Relaxed crystal structures

La2Mg2Sb3 (C2/m), relaxed in r2SCAN+rVV10:
{"group": "C2/m", "cell": {"a": 16.609, "b": 4.523, "c": 13.262, "beta": 123.69}, "sites": [["La", "4i", 0.0954, 0, 0.4568], ["La", "4i", 0.2339, 0, 0.8388], ["Mg", "4i", 0.0942, 0, 0.1697], ["Mg", "4i", 0.4566, 0, 0.1829], ["Sb", "4i", 0.1147, 0, 0.9701], ["Sb", "4i", 0.334, 0, 0.6737], ["Sb", "4i", 0.4052, 0, 0.3513]]}

LaCoSb2 (P4/nmm), relaxed in r2SCAN+rVV10:
{"group": "P4/nmm", "origin": 2, "cell": {"a": 4.41, "c": 10.036}, "sites": [["La", "2c", 0.25, 0.25, 0.2397], ["Co", "2a", 0.75, 0.25, 0], ["Sb", "2b", 0.75, 0.25, 0.5], ["Sb", "2c", 0.25, 0.25, 0.8716]]}

LaVSb3 (Pbcm), relaxed in r2SCAN+rVV10:
{"group": "Pbcm", "cell": {"a": 13.408, "b": 6.302, "c": 6.123}, "sites": [["La", "4d", 0.1911, 0.0017, 0.25], ["V", "4c", 0.5957, 0.25, 0], ["Sb", "4c", 0.9987, 0.25, 0], ["Sb", "4d", 0.2845, 0.4874, 0.25], ["Sb", "4d", 0.4374, 0.1066, 0.25]]}

LaMnSb3 (Pbcm), relaxed in r2SCAN+rVV10:
{"group": "Pbcm", "cell": {"a": 13.378, "b": 6.277, "c": 6.193}, "sites": [["La", "4d", 0.1903, 0.0047, 0.25], ["Mn", "4c", 0.5884, 0.25, 0], ["Sb", "4c", 0.9985, 0.25, 0], ["Sb", "4d", 0.2795, 0.5083, 0.25], ["Sb", "4d", 0.4352, 0.1059, 0.25]]}

La5Sb3 (P63/mcm), relaxed in r2SCAN+rVV10:
{"group": "P6_3/mcm", "cell": {"a": 9.542, "c": 6.631}, "sites": [["La", "4d", "1/3", "2/3", 0], ["La", "6g", 0.2549, 0, 0.25], ["Sb", "6g", 0.6167, 0, 0.25]]}

La2MnSb4 (P-4m2), relaxed in r2SCAN+rVV10:
{"group": "P-4m2", "cell": {"a": 4.428, "c": 10.388}, "sites": [["La", "2g", 0, 0.5, 0.2524], ["Mn", "1a", 0, 0, 0], ["Sb", "1c", 0.5, 0.5, 0.5], ["Sb", "1d", 0, 0, 0.5], ["Sb", "2g", 0, 0.5, 0.8562]]}

LaMnSb2 (P4/nmm), relaxed in r2SCAN+rVV10:
{"group": "P4/nmm", "origin": 2, "cell": {"a": 4.352, "c": 11.138}, "sites": [["La", "2c", 0.25, 0.25, 0.2713], ["Mn", "2a", 0.75, 0.25, 0], ["Sb", "2b", 0.75, 0.25, 0.5], ["Sb", "2c", 0.25, 0.25, 0.8393]]}

LaScSb (I4/mmm), relaxed in r2SCAN+rVV10:
{"group": "I4/mmm", "cell": {"a": 4.483, "c": 17.101}, "sites": [["La", "4e", 0, 0, 0.1767], ["Sc", "4c", 0, 0.5, 0], ["Sb", "4e", 0, 0, 0.3778]]}
